Orthorhombic Fe3Cd2B2 from first principles

This crystal was built from Fe3Al2B2 (Cmmm; itself a constructed crystal) by replacing Al by Cd.

VASP relaxed the cell in PBEsol, with PBE PAW potentials (B, Fe, Cd), a 520 eV cutoff, Gaussian smearing of 0.1 eV. That geometry also served for r2SCAN (VASP). A copy was also relaxed with the machine-learned potential MACE-MPA-0.

Computing times, on virtual CPUs of a shared AMD EPYC server
Method | k-points | One run
PBEsol (VASP) | 13×12×12 | not given
r2SCAN (VASP) | 13×12×12 | not given
MACE-MPA-0 | n/a | under 1 s on 1 CPU
PBEsol+DMFT (w2dynamics) | 12×12×12 | 13 min on 8 CPUs
One run is the wall time to compute the 7-atom cell from scratch, at fixed geometry with those k-points, plus any analysis of its bands, orbitals and charges, which differs between methods. DMFT's k-points and times are for primitive cells, which can have fewer atoms, and one run covers its bands and all the iterations of its loop.

The cell's proportions changed by 25% as it relaxed. The density of states is a broadened average over interpolated bands, and can be 20% or more from the value at the Fermi level itself. Bulk Fe3Cd2B2 was computed with parallel spins. At its relaxed geometry under PBEsol, one antiparallel start ends about 130 meV per magnetic atom higher, and no other order was tried.

The crystal is orthorhombic (Cmmm). Its primitive cell in extended XYZ format, in Å:
7
Lattice="0 0 -2.8123 -2.8485 0 0 -1.4243 10.1312 0" pbc="T T T"
B -2.849 5.58 -1.406
B -1.424 4.551 -1.406
Cd -2.849 8.182 -1.406
Cd -1.424 1.949 -1.406
Fe 0 0 0
Fe -2.849 3.997 0
Fe -1.424 6.134 0

Property | PBEsol | MACE-MPA-0 | r2SCAN
Formation energy (eV/atom) | −0.045 | 0.005 | n/a
Spin moment per atom (μB) | 0.60 | n/a | 0.75
Volume per atom (Å³) | 11.59 | 12.16 | n/a
Bulk modulus (GPa) | n/a | 116 | n/a
Density of states at E_F (states/eV per atom) | 0.57 | n/a | 0.53

It has no band gap in PBEsol, and the states at the Fermi level are mainly Fe d. Dynamical mean-field theory (PBEsol+DMFT in w2dynamics; U = 6.6 eV and J = 0.82 eV on Fe d) describes the paramagnet at 600 K. Such results depend on U and J. The paramagnet is a bad metal, in which d electrons of Fe scatter too strongly to form quasiparticles, so it has no mass enhancement. It has unscreened d moments of up to 2.3 μB.

At 0 K, MACE-MPA-0 finds no imaginary vibration in a supercell of 28 atoms.